Relaxed structures from a DFT study of these cases:
- tetrakis(dimethylamido)hafnium adsorbed on a full inhibitor layer of butyl(dimethylamino)dimethylsilane (bound by SiMe2(nBu)(NMe2) + H* → SiC6H15* + C2H7N; 2.1 per nm²) on amorphous SiO2 with 4.1 OH per nm²
- the reaction O-H* + Hf(NMe2)4 → O-Hf(NMe2)3* + HNMe2 (Hf(NMe2)4 = tetrakis(dimethylamido)hafnium) at a full inhibitor layer of butyl(dimethylamino)dimethylsilane (bound by SiMe2(nBu)(NMe2) + H* → SiC6H15* + C2H7N; 2.1 per nm²) on amorphous SiO2 with 4.1 OH per nm²
- the reaction O-[C6H15Si]* + Hf(NMe2)4 → O-Hf(NMe2)3* + [C6H15Si]NMe2 (Hf(NMe2)4 = tetrakis(dimethylamido)hafnium) at a full inhibitor layer of butyl(dimethylamino)dimethylsilane (bound by SiMe2(nBu)(NMe2) + H* → SiC6H15* + C2H7N; 2.1 per nm²) on amorphous SiO2 with 4.1 OH per nm²
- tetrakis(dimethylamido)hafnium adsorbed on a full inhibitor layer of butyl(dimethylamino)dimethylsilane (bound by SiMe2(nBu)(NMe2) + H* → SiC6H15* + C2H7N; 2.1 per nm²), less one molecule per cell, on amorphous SiO2 with 4.1 OH per nm²
- the reaction O-H* + Hf(NMe2)4 → O-Hf(NMe2)3* + HNMe2 (Hf(NMe2)4 = tetrakis(dimethylamido)hafnium) at a full inhibitor layer of butyl(dimethylamino)dimethylsilane (bound by SiMe2(nBu)(NMe2) + H* → SiC6H15* + C2H7N; 2.1 per nm²), less one molecule per cell, on amorphous SiO2 with 4.1 OH per nm²
- the reaction O-[C6H15Si]* + Hf(NMe2)4 → O-Hf(NMe2)3* + [C6H15Si]NMe2 (Hf(NMe2)4 = tetrakis(dimethylamido)hafnium) at a full inhibitor layer of butyl(dimethylamino)dimethylsilane (bound by SiMe2(nBu)(NMe2) + H* → SiC6H15* + C2H7N; 2.1 per nm²), less one molecule per cell, on amorphous SiO2 with 4.1 OH per nm²

They can include metastable forms and reference structures, such as a clean host or a free molecule. Learned potentials proposed many of the starting structures, and made any amorphous part.

A slab (C26H78HfN4O60Si32), relaxed in r2SCAN+rVV10 with the first 34 atoms held:
201
Lattice="12.0481 0 0 -0.1842 12.0409 0 0 0 32.5" pbc="T T F"
H 6.495 8.504 6
H 1.397 2.37 6.221
H 5.891 4.253 6.189
H 11.44 11.547 6.236
O 0.269 11.591 6.618
O 0.771 2.226 6.933
O 8.161 3.645 7.092
H 10.633 4.226 7.212
Si 6.606 3.958 7.436
Si 6.571 8.685 7.449
Si 0.771 0.764 7.654
O 7.192 10.182 7.744
H 2.94 4.14 7.884
Si 9.444 3.98 8.027
O 5.941 2.668 8.148
O 7.549 7.546 8.092
O 5.076 8.57 8.086
O 2.237 0.405 8.21
O 6.488 5.182 8.481
O 9.145 0.083 8.704
O 11.695 0.874 8.784
O 9.067 5.368 8.81
O 3.884 10.753 8.875
O 9.703 2.679 8.951
Si 7.654 6.183 8.968
Si 7.948 10.878 9.001
Si 3.326 0.06 9.347
Si 10.2 1.178 9.301
Si 4.285 9.267 9.312
O 8.806 9.659 9.647
O 2.968 8.441 9.835
O 6.863 11.426 10.101
O 5.329 9.28 10.562
O 2.308 11.819 10.685
Si 3.016 4.303 9.328
O 2.998 5.895 9.496
O 4.476 1.164 9.664
Si 5.374 2.515 9.685
O 4.381 3.745 9.991
O 1.782 3.606 10.114
O 7.323 6.45 10.526
Si 2.818 7.035 10.596
O 10.317 1.07 10.903
O 6.522 2.621 10.859
Si 9.17 9.482 11.222
O 1.361 6.818 11.293
O 11.712 3.241 11.521
O 10.637 10.058 11.479
Si 1.276 3.326 11.627
O 4.097 7.047 11.611
Si 7.075 11.501 11.702
O 9.056 3.161 11.829
O 9 7.972 11.754
Si 10.46 2.315 11.932
Si 4.954 8.408 11.916
Si 7.658 7.077 11.971
Si 1.99 0.326 12.111
O 7.952 0.851 12.079
Si 7.606 2.424 12.073
O 8.125 10.345 12.113
O 1.973 1.956 12.163
O 0.278 11.916 12.289
O 6.397 7.969 12.5
O 1.631 4.596 12.597
Si 11.435 10.662 12.743
O 5.796 11.355 12.673
Si 1.113 6.135 12.758
O 3.974 9.302 12.835
H 3.909 4.101 13.125
O 7.947 5.956 13.081
O 0.383 9.45 13.138
H 4.696 2.525 13.269
O 2.702 11.655 13.258
O 10.739 1.815 13.432
O 11.689 6.103 13.451
O 7.242 2.784 13.607
O 1.905 7.199 13.72
C 4.34 3.39 13.831
H 9.279 3.82 13.848
Si 3.357 10.325 13.93
O 10.416 11.237 13.887
H 7.821 10.194 14.112
Si 1.144 8.555 14.249
H 5.208 3.87 14.287
Si 5.924 11.335 14.329
H 2.491 2.456 14.444
Si 10.343 0.696 14.544
Si 8.532 5.747 14.583
O 9.336 4.34 14.656
H 5.658 8.277 14.751
O 7.119 10.335 14.76
O 6.23 0.777 14.886
O 8.806 1.006 14.913
C 3.338 2.982 14.893
H 2.466 4.923 14.919
O 9.654 6.891 14.916
O 2.284 9.519 14.851
O 4.531 10.78 14.92
Si 7.411 1.881 15.002
Si 11.247 6.639 14.959
H 4.627 6.858 15.028
O -0.029 8.054 15.232
C 5.208 7.647 15.514
H 3.805 2.271 15.584
C 2.813 4.187 15.652
O 7.383 5.814 15.701
O 11.279 0.846 15.84
H 1.889 11.513 15.929
H 0.909 3.287 16.14
H 4.526 8.271 16.096
H 3.64 4.684 16.171
O 11.673 5.692 16.183
H 2.537 7.059 16.272
H 8.263 8.677 16.298
O 7.246 2.671 16.357
H 2.052 1.135 16.45
H 10.306 10.192 16.536
C 1.687 3.878 16.64
Si 6.537 6.944 16.592
C 1.825 0.116 16.774
H 8.086 11.03 16.794
H -0.128 9.609 16.875
H 10.557 3.905 16.958
Si 12.039 0.04 17.093
H 9.598 2.449 17.059
H 8.244 4.419 17.121
C 7.731 8.252 17.148
C 2.039 6.899 17.227
C 11.175 10.341 17.179
Si 0.887 5.441 17.25
H 9.263 0.291 17.443
H 4.745 3.256 17.387
H 2.052 3.265 17.466
H 1.497 7.808 17.491
C 9.89 3.344 17.611
H 7.188 9.065 17.629
H 4.786 5.684 17.728
H 2.7 9.675 17.68
C 8.298 11.612 17.698
H 3.571 11.955 17.723
H 8.471 7.879 17.858
H 5.697 10.77 17.863
N 8.697 4.122 17.985
H 2.819 6.757 17.981
C 2.519 11.791 17.979
H 9.718 5.97 18.139
C 5.717 6.145 18.071
N 7.319 0.248 18.208
H 10.873 10.098 18.201
H 3.641 2.214 18.296
C 4.386 3.014 18.39
H 8.72 10.92 18.444
Hf 7.302 2.256 18.453
H 10.397 3.048 18.523
H 6.301 5.327 18.504
C 2.338 10.355 18.459
H 1.27 10.141 18.569
C 11.769 0.889 18.732
C 9.085 5.314 18.746
H 4.783 7.995 18.683
C 6.135 11.368 18.68
H 2.483 0.429 18.812
H 0.195 1.873 18.766
H 3.869 3.902 18.787
H 10.726 0.989 19.031
C 0.35 5.302 19.03
H 8.202 5.865 19.066
C 5.392 7.203 19.137
N 5.479 2.613 19.243
H 5.321 11.905 19.166
H 11.811 4.419 19.272
H 11.861 6.185 19.38
H 6.553 10.655 19.413
H 0.212 0.27 19.49
H 6.315 7.694 19.467
H 9.644 5.017 19.629
H 1.279 5.24 19.609
H 4.103 10.13 19.719
C 3.018 10.049 19.785
H 3.756 6.145 20.067
H 2.783 9.036 20.119
H 8.715 0.049 20.302
N 8.303 2.109 20.274
C 4.673 6.664 20.373
H 4.313 1.38 20.499
C 5.002 2.238 20.558
H 5.828 4.844 20.625
H 2.681 10.74 20.563
H 7.959 4.132 20.756
C 8.78 0.922 20.949
H 4.447 3.06 21.033
H 4.357 7.509 20.993
H 5.836 1.963 21.204
C 8.422 3.237 21.172
C 5.544 5.728 21.198
H 9.828 1.027 21.279
H 9.471 3.478 21.421
H 6.46 6.235 21.514
H 8.19 0.714 21.858
H 7.916 3.034 22.131
H 5.029 5.386 22.097

A slab (C24H71HfN3O60Si32), relaxed in r2SCAN+rVV10 with the first 34 atoms held:
191
Lattice="12.0481 0 0 -0.1842 12.0409 0 0 0 32.5" pbc="T T F"
H 6.495 8.504 6
H 1.397 2.37 6.221
H 5.891 4.253 6.189
H 11.44 11.547 6.236
O 0.269 11.591 6.618
O 0.771 2.226 6.933
O 8.161 3.645 7.092
H 10.633 4.226 7.212
Si 6.606 3.958 7.436
Si 6.571 8.685 7.449
Si 0.771 0.764 7.654
O 7.192 10.182 7.744
H 2.94 4.14 7.884
Si 9.444 3.98 8.027
O 5.941 2.668 8.148
O 7.549 7.546 8.092
O 5.076 8.57 8.086
O 2.237 0.405 8.21
O 6.488 5.182 8.481
O 9.145 0.083 8.704
O 11.695 0.874 8.784
O 9.067 5.368 8.81
O 3.884 10.753 8.875
O 9.703 2.679 8.951
Si 7.654 6.183 8.968
Si 7.948 10.878 9.001
Si 3.326 0.06 9.347
Si 10.2 1.178 9.301
Si 4.285 9.267 9.312
O 8.806 9.659 9.647
O 2.968 8.441 9.835
O 6.863 11.426 10.101
O 5.329 9.28 10.562
O 2.308 11.819 10.685
Si 3.027 4.297 9.326
O 3.049 5.892 9.46
O 4.48 1.158 9.662
Si 5.376 2.508 9.681
O 4.386 3.734 9.996
O 1.795 3.612 10.126
O 7.304 6.455 10.519
Si 2.847 7.021 10.565
O 10.308 1.066 10.901
O 6.524 2.61 10.852
O 1.382 6.79 11.223
Si 9.161 9.466 11.225
O 11.703 3.232 11.493
O 10.63 10.029 11.494
Si 1.267 3.315 11.629
O 4.11 7.044 11.594
Si 7.074 11.494 11.707
O 8.985 7.957 11.751
Si 10.456 2.31 11.927
O 9.042 3.151 11.866
Si 4.96 8.403 11.917
Si 7.643 7.062 11.972
Si 1.979 0.306 12.117
O 7.962 0.842 12.07
Si 7.588 2.408 12.077
O 8.113 10.329 12.115
O 1.955 1.941 12.181
O 0.27 11.883 12.276
O 6.393 7.963 12.519
O 1.598 4.585 12.606
Si 1.09 6.133 12.681
O 5.81 11.373 12.707
O 3.988 9.288 12.849
Si 11.422 10.643 12.757
H 4.948 3.826 12.933
O 7.916 5.919 13.056
O 11.616 6.201 13.24
O 0.349 9.433 13.2
O 2.675 11.615 13.266
O 10.763 1.813 13.42
H 4.024 5.237 13.427
O 7.139 2.741 13.597
H 9.312 3.879 13.717
O 1.884 7.166 13.673
C 4.578 4.374 13.8
Si 3.348 10.294 13.944
O 10.405 11.241 13.886
H 2.983 2.945 14.071
H 7.79 10.145 14.145
H 5.444 4.747 14.347
Si 1.133 8.499 14.263
Si 5.919 11.331 14.364
Si 10.341 0.706 14.527
O 9.235 4.261 14.6
Si 8.493 5.702 14.566
C 3.688 3.508 14.684
Si 11.218 6.573 14.805
O 7.104 10.318 14.802
O 8.794 0.997 14.867
O 9.63 6.848 14.852
O 2.294 9.449 14.856
O 4.512 10.782 14.932
O 6.24 0.759 14.974
Si 7.421 1.879 14.989
H 5.621 8.197 14.96
H 2.524 5.23 15.111
H 4.287 2.756 15.211
O -0.016 7.932 15.247
H 4.478 6.96 15.505
H 1.131 3.098 15.617
C 2.895 4.361 15.666
O 7.351 5.805 15.673
O 11.252 0.873 15.832
O 11.68 5.412 15.784
C 5.227 7.685 15.838
H 1.667 11.303 15.942
O 7.32 2.662 16.376
C 1.713 3.668 16.353
H 3.568 4.783 16.423
H 2.037 0.89 16.535
H 4.727 8.435 16.455
H 9.969 10.346 16.523
H 8.304 8.642 16.55
Si 6.617 6.844 16.736
H 11.54 9.596 16.676
C 1.498 11.934 16.816
H 2.189 6.844 17.012
H 7.865 10.912 16.996
H 2.045 2.947 17.1
Si 0.561 4.945 17.066
C 10.891 10.357 17.106
Si 11.708 12.039 17.098
H 4.307 2.659 17.33
C 7.914 8.023 17.358
H 8.895 0.335 17.491
H 2.067 9.304 17.586
C 1.502 6.407 17.741
H 3.38 11.417 17.73
H 5.323 5.045 17.835
H 8.754 7.468 17.788
C 8.042 11.579 17.845
H 10.754 3.588 17.991
C 2.318 11.398 17.995
H 0.816 7.194 18.065
H 7.52 8.689 18.128
H 10.64 10.034 18.118
H 5.589 10.443 18.072
C 5.937 5.883 18.186
Hf 7.033 2.083 18.309
N 6.996 0.094 18.367
C 4.075 2.667 18.399
C 11.419 4.37 18.362
C 1.941 9.987 18.432
H 4.256 7.188 18.511
H 3.333 1.877 18.581
H 3.591 3.63 18.622
H 2.094 6.104 18.611
H 8.591 11.021 18.618
C 11.601 0.906 18.696
H 10.801 5.222 18.658
H 0.879 9.953 18.692
H 10.587 1.298 18.802
H 0.245 1.745 18.79
H 6.766 5.447 18.754
H 2.39 0.026 18.859
C 5.912 11.132 18.868
C 5.102 6.804 19.087
N 5.264 2.467 19.189
H 11.919 4 19.259
H 5.025 11.599 19.295
H 5.697 7.684 19.366
H 3.812 9.433 19.388
H 11.788 0.229 19.535
H 8.543 4.52 19.459
C 2.749 9.496 19.624
H 6.39 10.52 19.651
N 8.365 2.448 19.818
H 2.421 8.504 19.94
H 3.947 5.304 20.111
C 8.775 3.776 20.227
H 9.856 3.826 20.405
C 4.572 6.166 20.369
H 8.453 0.474 20.543
H 2.638 10.172 20.477
C 4.964 2.36 20.601
H 4.31 1.497 20.8
C 8.742 1.484 20.836
H 6.279 4.94 20.896
H 3.914 6.885 20.87
H 9.826 1.495 21.017
H 4.443 3.252 20.974
H 5.879 2.235 21.182
H 8.276 4.081 21.159
C 5.67 5.733 21.329
H 6.33 6.571 21.567
H 8.256 1.711 21.798
H 5.258 5.355 22.267

A slab (C18H54O60Si32), relaxed in r2SCAN+rVV10 with the first 34 atoms held:
164
Lattice="12.0481 0 0 -0.1842 12.0409 0 0 0 30" pbc="T T F"
H 6.495 8.504 6
H 1.397 2.37 6.221
H 5.891 4.253 6.189
H 11.44 11.547 6.236
O 0.269 11.591 6.618
O 0.771 2.226 6.933
O 8.161 3.645 7.092
H 10.633 4.226 7.212
Si 6.606 3.958 7.436
Si 6.571 8.685 7.449
Si 0.771 0.764 7.654
O 7.192 10.182 7.744
H 2.94 4.14 7.884
Si 9.444 3.98 8.027
O 5.941 2.668 8.148
O 7.549 7.546 8.092
O 5.076 8.57 8.086
O 2.237 0.405 8.21
O 6.488 5.182 8.481
O 9.145 0.083 8.704
O 11.695 0.874 8.784
O 9.067 5.368 8.81
O 3.884 10.753 8.875
O 9.703 2.679 8.951
Si 7.654 6.183 8.968
Si 7.948 10.878 9.001
Si 3.326 0.06 9.346
Si 10.2 1.178 9.301
Si 4.285 9.267 9.312
O 8.806 9.659 9.647
O 2.968 8.441 9.835
O 6.863 11.426 10.101
O 5.329 9.28 10.562
O 2.308 11.819 10.685
Si 3.015 4.298 9.335
O 3.033 5.894 9.467
O 4.479 1.16 9.664
Si 5.369 2.514 9.664
O 4.381 3.737 9.995
O 1.8 3.615 10.168
O 7.32 6.462 10.523
Si 2.857 7.023 10.578
O 6.574 2.648 10.761
O 10.345 1.072 10.904
Si 9.195 9.482 11.214
O 1.415 6.789 11.281
O 10.679 10.024 11.448
O 11.753 3.222 11.598
O 4.137 7.038 11.589
Si 1.322 3.317 11.692
O 9.013 7.974 11.744
Si 7.091 11.491 11.704
O 9.09 3.137 11.89
Si 4.971 8.407 11.922
O 7.962 0.862 12.003
Si 10.504 2.279 11.971
Si 7.605 2.425 11.991
Si 7.669 7.09 11.966
Si 2.012 0.3 12.135
O 8.156 10.351 12.107
O 2.009 1.934 12.22
O 0.309 11.861 12.325
O 6.411 7.976 12.518
O 1.689 4.587 12.66
Si 1.159 6.133 12.75
Si 11.438 10.613 12.747
O 5.85 11.362 12.73
O 3.995 9.268 12.872
O 7.966 5.964 13.063
O 0.332 9.392 13.225
O 11.682 6.182 13.307
O 2.737 11.617 13.263
O 10.786 1.742 13.462
O 7.034 2.781 13.461
H 9.324 3.871 13.601
O 1.933 7.183 13.737
O 10.347 11.185 13.818
H 4.849 5.334 13.959
Si 3.367 10.291 13.965
H 7.868 10.241 14.246
Si 1.147 8.508 14.313
Si 5.933 11.345 14.389
Si 10.23 0.616 14.497
O 9.318 4.234 14.497
Si 8.568 5.677 14.543
O 8.671 0.987 14.68
Si 7.336 1.903 14.829
Si 11.296 6.54 14.881
O 9.696 6.783 14.944
O 2.281 9.504 14.884
O 7.161 10.416 14.877
O 4.549 10.742 14.947
O 6.155 0.809 14.957
C 4.669 5.059 15.002
H 0.561 2.617 15.059
H 4.742 3.972 15.083
H 5.75 8.152 15.094
H 3.641 5.35 15.237
O 0.02 7.925 15.313
H 2.106 3.352 15.51
O 7.419 5.617 15.654
O 11.832 5.399 15.832
O 10.932 0.632 15.933
C 1.17 2.944 15.903
O 7.289 2.809 16.148
H 7.583 3.728 16.078
C 5.568 7.76 16.096
Si 5.845 5.93 16.15
H 4.535 8.001 16.363
H 9.359 9.853 16.392
H 1.408 2.062 16.501
H 11.091 9.606 16.621
H 6.226 8.307 16.774
Si 0.267 4.234 16.89
H 10.106 3.133 17.005
C 10.202 10.061 17.056
Si 10.401 11.881 17.372
H 8.142 0.138 17.461
C 10.751 3.654 17.714
H 2.077 5.725 17.703
H 5.812 4.169 17.848
C 5.772 5.264 17.89
H 9.999 9.549 18.002
H 0.731 11.964 17.963
C 8.98 0.468 18.081
H 10.21 4.531 18.08
H 8.926 1.552 18.164
C 1.405 4.992 18.167
H 3.034 3.575 18.257
H 4.797 5.515 18.326
H 7.866 5.633 18.289
C 12.037 0.158 18.501
H 10.924 2.998 18.569
H 0.032 1.23 18.714
C 6.9 5.792 18.785
C 2.221 3.923 18.906
H 0.792 5.556 18.882
H 6.802 6.877 18.907
H 8.826 0.042 19.077
H 1.604 3.034 19.098
H -0.048 10.345 19.585
C 11.803 11.398 19.808
H 7.046 4.055 20.036
H 3.372 5.308 20.085
C 2.8 4.386 20.237
C 6.95 5.139 20.162
H 10.794 11.431 20.239
H 4.543 3.104 20.25
H 1.738 11.971 20.422
H 9.057 5.497 20.521
H 5.996 5.303 20.676
H 0.479 1.979 20.753
C 3.68 3.325 20.881
H 1.976 4.651 20.909
C 0.741 11.887 20.87
H 3.125 2.395 21.019
C 8.097 5.666 21.014
H 7.999 6.742 21.18
C 0.52 1.176 21.493
H 0.819 11.135 21.661
H 4.053 3.639 21.857
H 11.58 1.101 21.953
H 8.133 5.179 21.99
H 1.224 1.487 22.267

A slab (C26H78HfN4O60Si32), relaxed in r2SCAN+rVV10 with the first 34 atoms held:
201
Lattice="12.0481 0 0 -0.1842 12.0409 0 0 0 32.5" pbc="T T F"
H 6.495 8.504 6
H 1.397 2.37 6.221
H 5.891 4.253 6.189
H 11.44 11.547 6.236
O 0.269 11.591 6.618
O 0.771 2.226 6.933
O 8.161 3.645 7.092
H 10.633 4.226 7.212
Si 6.606 3.958 7.436
Si 6.571 8.685 7.449
Si 0.771 0.764 7.654
O 7.192 10.182 7.744
H 2.94 4.14 7.884
Si 9.444 3.98 8.027
O 5.941 2.668 8.148
O 7.549 7.546 8.092
O 5.076 8.57 8.086
O 2.237 0.405 8.21
O 6.488 5.182 8.481
O 9.145 0.083 8.704
O 11.695 0.874 8.784
O 9.067 5.368 8.81
O 3.884 10.753 8.875
O 9.703 2.679 8.951
Si 7.654 6.183 8.968
Si 7.948 10.878 9.001
Si 3.326 0.06 9.347
Si 10.2 1.178 9.301
Si 4.285 9.267 9.312
O 8.806 9.659 9.647
O 2.968 8.441 9.835
O 6.863 11.426 10.101
O 5.329 9.28 10.562
O 2.308 11.819 10.685
Si 2.988 4.31 9.344
O 2.942 5.901 9.515
O 4.474 1.17 9.67
Si 5.36 2.531 9.663
O 4.368 3.756 9.985
O 1.785 3.614 10.187
O 7.345 6.463 10.532
Si 2.817 7.041 10.628
O 6.578 2.686 10.748
O 10.37 1.085 10.905
Si 9.222 9.495 11.208
O 1.411 6.816 11.422
O 10.706 10.051 11.415
O 4.138 7.038 11.591
O 11.774 3.233 11.675
Si 1.345 3.339 11.727
Si 7.117 11.502 11.69
O 9.031 7.992 11.751
O 9.116 3.139 11.909
Si 4.972 8.406 11.913
O 7.97 0.883 11.951
Si 10.526 2.268 12.001
Si 7.618 2.446 11.969
Si 7.686 7.105 11.973
Si 2.051 0.328 12.135
O 8.199 10.382 12.104
O 2.054 1.958 12.229
O 0.344 11.905 12.339
O 6.423 7.998 12.505
O 1.749 4.598 12.701
Si 11.498 10.621 12.705
O 5.876 11.35 12.706
O 3.977 9.273 12.839
Si 1.204 6.134 12.907
O 7.97 5.999 13.097
O 0.457 9.413 13.076
O 2.823 11.675 13.245
O 7.016 2.767 13.435
O 10.804 1.694 13.483
H 9.453 3.953 13.583
O 11.815 6.057 13.667
O 1.975 7.239 13.844
O 10.424 11.143 13.824
Si 3.404 10.32 13.934
H 7.905 10.162 14.14
H 3.902 2.023 14.171
H 5.261 6.686 14.198
Si 1.169 8.601 14.291
Si 5.997 11.285 14.354
Si 10.223 0.559 14.495
O 9.408 4.291 14.488
O 8.658 0.942 14.571
Si 8.644 5.723 14.553
H 4.668 5.112 14.71
Si 7.347 1.873 14.779
O 7.224 10.338 14.801
O 6.207 0.739 14.944
O 9.698 6.892 14.932
O 2.278 9.621 14.864
O 4.629 10.652 14.917
H 0.745 3.894 15.007
H 2.911 3.124 15.105
C 4.871 6.13 15.053
Si 11.307 6.702 15.139
C 3.715 2.392 15.181
O -0.051 8.19 15.243
H 0.763 2.154 15.322
H 3.926 6.593 15.334
H 4.619 2.913 15.505
C 0.426 3.118 15.702
H 11.387 3.12 15.693
O 7.545 5.568 15.72
H 2.472 0.748 15.848
H 4.188 0.497 16.002
O 10.743 0.536 16.018
H 7.528 3.748 15.963
C 3.412 1.24 16.132
O 7.331 2.804 16.082
H 6.027 8.648 16.336
H 8.973 9.751 16.264
Si 6.142 6.175 16.406
H 10.725 9.624 16.447
O 11.68 5.946 16.479
H 3.292 4.426 16.839
H 2.101 5.674 16.756
H 3.418 8.707 16.836
C 9.811 9.968 16.927
H 7.623 0.033 16.998
C 6.466 7.907 17.005
H 7.537 8.107 17.048
H 10.308 4.248 17.162
H 1.387 9.973 17.232
H 5.405 4.051 17.311
C 2.402 4.799 17.343
Si 9.882 11.771 17.339
Si 1.13 3.434 17.391
C 3.361 1.6 17.618
H 3.611 7.106 17.559
C 3.146 8.082 17.697
C 8.352 0.33 17.752
H 4.051 2.424 17.824
C 5.742 4.979 17.785
H 9.675 9.377 17.835
H 1.328 1.052 17.929
H 8.274 1.409 17.889
N 1.715 7.97 17.851
H 9.323 6.381 18.01
H 6.053 8.07 18.004
C 1.956 1.923 18.135
H 10.297 2.737 18.1
C 10.516 3.811 18.135
C 1.17 9.299 18.075
H 3.739 0.749 18.195
H 7.766 4.375 18.246
H 0.086 9.267 18.189
H 2.735 5.099 18.34
H 4.88 5.365 18.337
Hf 0.402 6.468 18.406
N 11.917 4.066 18.533
H 3.612 8.549 18.582
H 11.585 1.046 18.733
H 7.867 11.891 18.688
C 11.156 0.048 18.823
C 6.847 4.637 18.78
H 11.826 11.403 18.8
H 9.857 4.261 18.878
C 9.416 6.938 18.944
H 8.77 7.823 18.867
H 1.595 9.766 18.981
H 6.237 2.604 19.079
H 1.988 2.017 19.225
N 10.788 7.306 19.208
H 7.082 5.516 19.387
C 6.468 3.478 19.697
H 3.293 6.585 19.683
H 9.007 6.322 19.759
C 0.02 3.57 19.916
H 11.841 2.502 19.983
H 10.395 9.237 19.952
H 8.473 2.81 20.171
H 5.544 3.732 20.231
H 9.578 11.112 20.185
C 10.253 11.976 20.172
H 9.787 0.807 20.313
H 1.027 3.751 20.284
N 1.3 6.28 20.309
C 10.854 8.291 20.27
H 11.369 4.101 20.563
C 2.72 6.341 20.577
H 11.887 8.492 20.553
C 7.566 3.127 20.692
H 3.111 5.386 20.977
H 10.314 7.956 21.168
H 11.859 10.994 21.198
H 7.826 3.988 21.314
H 2.958 7.109 21.33
H 0.004 0.692 21.379
H 7.266 2.314 21.355
H 11.586 6.038 21.439
C 11.206 11.859 21.356
C 0.62 6.082 21.571
H 0.935 5.158 22.085
H 0.837 6.908 22.268
H 9.842 10.831 22.685
C 10.473 11.723 22.682
H 10.009 0.543 22.862
H 11.165 11.644 23.523

A slab (C18H57HfN3O60Si31), relaxed in r2SCAN+rVV10 with the first 34 atoms held:
170
Lattice="12.0481 0 0 -0.1842 12.0409 0 0 0 32.5" pbc="T T F"
H 6.495 8.504 6
H 1.397 2.37 6.221
H 5.891 4.253 6.189
H 11.44 11.547 6.236
O 0.269 11.591 6.618
O 0.771 2.226 6.933
O 8.161 3.645 7.092
H 10.633 4.226 7.212
Si 6.606 3.958 7.436
Si 6.571 8.685 7.449
Si 0.771 0.764 7.654
O 7.192 10.182 7.744
H 2.94 4.14 7.884
Si 9.444 3.98 8.027
O 5.941 2.668 8.148
O 7.549 7.546 8.092
O 5.076 8.57 8.086
O 2.237 0.405 8.21
O 6.488 5.182 8.481
O 9.145 0.083 8.704
O 11.695 0.874 8.784
O 9.067 5.368 8.81
O 3.884 10.753 8.875
O 9.703 2.679 8.951
Si 7.654 6.183 8.968
Si 7.948 10.878 9.001
Si 3.326 0.06 9.347
Si 10.2 1.178 9.301
Si 4.285 9.267 9.312
O 8.806 9.659 9.647
O 2.968 8.441 9.835
O 6.863 11.426 10.101
O 5.329 9.28 10.562
O 2.308 11.819 10.685
Si 3.016 4.306 9.336
O 2.987 5.898 9.498
O 4.472 1.168 9.664
Si 5.368 2.519 9.669
O 4.393 3.757 9.986
O 1.814 3.596 10.161
O 7.314 6.464 10.522
Si 2.832 7.035 10.607
O 6.553 2.638 10.796
O 10.353 1.078 10.895
Si 9.196 9.475 11.215
O 1.407 6.805 11.357
O 10.682 10.012 11.447
O 11.756 3.264 11.557
O 4.127 7.053 11.599
Si 1.326 3.325 11.684
O 9.007 7.967 11.745
Si 7.105 11.493 11.705
O 9.086 3.162 11.832
Si 10.504 2.319 11.919
Si 4.967 8.418 11.926
O 7.985 0.86 12.008
Si 7.621 2.424 12
Si 7.658 7.089 11.967
Si 2.016 0.308 12.132
O 8.168 10.354 12.106
O 1.998 1.938 12.221
O 0.316 11.859 12.309
O 6.406 7.982 12.52
O 1.722 4.579 12.663
Si 11.461 10.603 12.732
O 5.867 11.364 12.736
Si 1.182 6.116 12.825
O 3.991 9.282 12.876
O 7.928 5.952 13.063
O 0.373 9.383 13.179
O 2.75 11.642 13.265
O 10.781 1.778 13.396
O 7.13 2.754 13.506
O 11.745 6.072 13.485
H 9.417 3.911 13.572
H 5.008 6.041 13.782
O 1.943 7.192 13.8
O 10.4 11.184 13.83
Si 3.373 10.314 13.967
Si 1.145 8.533 14.322
H 7.956 10.303 14.346
H 4.912 4.401 14.421
Si 5.964 11.324 14.395
Si 10.343 0.648 14.465
O 9.397 4.273 14.467
Si 8.584 5.677 14.523
C 4.793 5.458 14.677
O 8.78 0.926 14.76
Si 7.446 1.856 14.862
H 3.744 5.627 14.928
O 9.658 6.849 14.884
O 2.272 9.545 14.89
O 7.153 10.342 14.875
O 4.565 10.747 14.949
O 6.247 0.779 14.974
Si 11.261 6.575 14.991
O -0.02 8.005 15.308
O 7.475 5.542 15.678
O 11.248 0.792 15.763
H 6.463 8.279 15.815
H 7.665 3.689 16.107
Si 5.889 5.899 16.109
O 7.427 2.754 16.188
O 11.613 5.6 16.208
C 5.864 7.708 16.529
H 4.856 8.124 16.503
H 2.711 7.909 16.803
H 2.441 6.176 16.999
H 11.012 9.931 16.959
H 5.331 3.768 17.114
H 1.435 11.689 17.145
H 9.409 10.638 17.209
Si 11.339 0.348 17.359
H 1.498 1.368 17.427
H 8.938 7.176 17.378
C 5.477 4.768 17.539
C 2.503 7.125 17.546
H 6.276 7.897 17.523
C 10.453 10.671 17.538
C 1.11 0.398 17.765
H 9.33 1.649 17.937
H 4.503 5.064 17.944
H 1.431 9.494 18.101
H 2.255 4.265 18.194
Hf 11.861 6.022 18.153
H 3.376 7.066 18.213
C 10.342 1.569 18.343
H 10.804 2.56 18.301
H 7.519 4.627 18.268
N 1.281 7.399 18.266
C 9.011 7.387 18.446
H 8.936 8.474 18.577
H 10.473 10.355 18.585
C 6.501 4.683 18.674
H 8.146 6.931 18.941
C 1.305 8.712 18.865
H 3.248 11.425 18.931
H 6.311 2.574 18.978
N 10.25 6.875 18.991
H 3.394 1.125 19.1
C 1.465 0.185 19.236
H 1.873 2.875 19.201
C 1.816 3.969 19.151
N 0.447 4.433 19.268
H 6.467 5.603 19.27
H 10.262 1.276 19.392
H 0.371 8.909 19.394
C 2.967 0.197 19.5
C 6.29 3.483 19.59
H 2.135 8.821 19.58
H 0.866 11.276 19.596
H 0.99 0.962 19.847
H 5.29 3.537 20.035
H 2.46 4.368 19.952
H 8.348 3.324 20.238
C 10.388 7.152 20.409
H 11.893 2.86 20.543
C 11.883 3.957 20.491
H 10.84 4.276 20.556
H 10.317 8.23 20.615
C 7.35 3.398 20.68
H 11.36 6.812 20.788
C 3.304 0.067 20.978
H 9.611 6.646 21
H 4.381 0.078 21.151
H 7.205 2.527 21.323
H 7.334 4.288 21.315
H 0.361 4.326 21.387
H 2.725 11.175 21.389
H 2.866 0.89 21.55
